Relaxed structures: Cu3Au(111) on W-ended WC(0001) (tungsten carbide structure)

The metal film is strained to fit the substrate, and the learned potential PET-MAD placed it. DFT then relaxed the substrate's upper half and the film's two nearest planes, with the rest of the film rigid.

The substrate's slab alone (39 C and 39 W atoms), relaxed in r2SCAN+rVV10:
78
Lattice="-10.1734 2.5173 0 -7.2667 -7.5518 0 0 0 26.649" pbc="T T F"
C -8.727 -6.712 5.5
C -15.993 -4.195 5.5
C -13.087 -4.195 5.5
C -10.18 -4.195 5.5
C -7.273 -4.195 5.5
C -4.367 -4.195 5.5
C -11.633 -1.677 5.5
C -8.727 -1.677 5.5
C -5.82 -1.677 5.5
C -2.913 -1.677 5.5
C -10.18 0.84 5.5
C -7.273 0.84 5.5
C -4.367 0.84 5.5
W -14.537 -5.033 6.59
W -11.63 -5.033 6.59
W -8.723 -5.033 6.59
W -5.817 -5.033 6.59
W -13.083 -2.516 6.59
W -10.177 -2.516 6.59
W -7.27 -2.516 6.59
W -4.363 -2.516 6.59
W -11.63 0.001 6.59
W -8.723 0.001 6.59
W -5.817 0.001 6.59
W -2.91 0.001 6.59
W -0.003 0.001 6.59
C -8.72 -6.713 8.089
C -15.987 -4.196 8.089
C -13.08 -4.196 8.089
C -10.173 -4.196 8.089
C -7.267 -4.196 8.089
C -4.36 -4.196 8.089
C -11.627 -1.678 8.089
C -8.72 -1.678 8.089
C -5.813 -1.678 8.089
C -2.907 -1.678 8.089
C -10.173 0.839 8.089
C -7.267 0.839 8.089
C -4.36 0.839 8.089
W -14.535 -5.035 9.461
W -11.628 -5.035 9.461
W -8.721 -5.035 9.461
W -5.815 -5.035 9.461
W -13.081 -2.518 9.461
W -10.175 -2.518 9.461
W -7.268 -2.518 9.461
W -4.361 -2.518 9.461
W -11.628 0 9.461
W -8.721 0 9.461
W -5.815 0 9.461
W -2.908 -0.001 9.461
W -0.001 0 9.461
C -8.722 -6.713 10.905
C -15.988 -4.196 10.905
C -13.082 -4.196 10.905
C -10.175 -4.196 10.905
C -7.268 -4.196 10.905
C -4.362 -4.196 10.905
C -11.628 -1.679 10.905
C -8.722 -1.679 10.905
C -5.815 -1.679 10.905
C -2.908 -1.679 10.905
C -10.175 0.839 10.905
C -7.268 0.839 10.905
C -4.361 0.839 10.905
W -14.535 -5.035 12.259
W -11.628 -5.035 12.259
W -8.722 -5.035 12.259
W -5.815 -5.035 12.259
W -13.082 -2.518 12.259
W -10.175 -2.518 12.259
W -7.268 -2.518 12.259
W -4.362 -2.518 12.259
W -11.628 -0.001 12.259
W -8.722 -0.001 12.259
W -5.815 -0.001 12.259
W -2.908 -0.001 12.259
W -0.001 -0.001 12.259

The strained film alone (16 Au and 48 Cu atoms), relaxed in r2SCAN+rVV10:
64
Lattice="-10.1734 2.5173 0 -7.2667 -7.5518 0 0 0 26.649" pbc="T T F"
Au -7.344 -7.384 14.562
Au -12.431 -6.126 14.562
Au -3.711 -3.608 14.562
Au -8.797 -2.35 14.562
Cu -9.876 -6.708 14.655
Cu -5.493 -5.53 14.655
Cu -14.962 -5.449 14.655
Cu -8.117 -4.88 14.655
Cu -10.579 -4.271 14.655
Cu -13.203 -3.622 14.655
Cu -6.242 -2.932 14.655
Cu -1.859 -1.754 14.655
Cu -11.329 -1.673 14.655
Cu -4.483 -1.104 14.655
Cu -6.946 -0.495 14.655
Cu -9.57 0.154 14.655
Cu -8.427 -6.34 16.754
Cu -10.983 -5.707 16.755
Cu -13.514 -5.082 16.754
Cu -16.07 -4.449 16.755
Au -6.616 -4.447 16.759
Cu -9.158 -3.81 16.754
Au -11.703 -3.188 16.759
Cu -14.244 -2.551 16.754
Cu -4.794 -2.564 16.754
Cu -7.35 -1.932 16.755
Cu -9.881 -1.306 16.754
Cu -12.437 -0.673 16.755
Au -2.983 -0.671 16.759
Cu -5.524 -0.034 16.754
Au -8.07 0.588 16.759
Cu -10.611 1.225 16.754
Cu -6.978 -5.913 18.885
Au -9.521 -5.284 18.885
Cu -12.064 -4.655 18.885
Au -14.608 -4.026 18.885
Cu -5.161 -4.026 18.885
Cu -7.704 -3.396 18.885
Cu -10.248 -2.767 18.885
Cu -12.791 -2.138 18.885
Cu -3.344 -2.138 18.885
Au -5.888 -1.508 18.885
Cu -8.431 -0.879 18.885
Au -10.974 -0.25 18.885
Cu -1.528 -0.25 18.885
Cu -4.071 0.38 18.885
Cu -6.614 1.009 18.885
Cu -9.158 1.638 18.885
Au -7.341 -7.382 21.03
Cu -9.884 -6.753 21.03
Au -12.428 -6.123 21.03
Cu -14.971 -5.494 21.03
Cu -5.524 -5.494 21.03
Cu -8.068 -4.865 21.03
Cu -10.611 -4.235 21.03
Cu -13.154 -3.606 21.03
Au -3.708 -3.606 21.03
Cu -6.251 -2.977 21.03
Au -8.794 -2.347 21.03
Cu -11.338 -1.718 21.03
Cu -1.891 -1.718 21.03
Cu -4.434 -1.089 21.03
Cu -6.978 -0.459 21.03
Cu -9.521 0.17 21.03
